Relaxed crystal structures

CuCdAuSiTe4 (I-4), relaxed in r2SCAN+rVV10:
{"group": "I-4", "cell": {"a": 6.213, "c": 11.965}, "sites": [["Au", "2a", 0, 0, 0], ["Cu", "2b", 0, 0, 0.5], ["Cd", "2c", 0, 0.5, 0.25], ["Si", "2d", 0, 0.5, 0.75], ["Te", "8g", 0.2181, 0.2592, 0.6201]]}

CuZnAuSiTe4 (I-4), relaxed in r2SCAN+rVV10:
{"group": "I-4", "cell": {"a": 6.034, "c": 12.07}, "sites": [["Au", "2a", 0, 0, 0], ["Cu", "2b", 0, 0, 0.5], ["Zn", "2c", 0, 0.5, 0.25], ["Si", "2d", 0, 0.5, 0.75], ["Te", "8g", 0.2305, 0.2469, 0.6253]]}
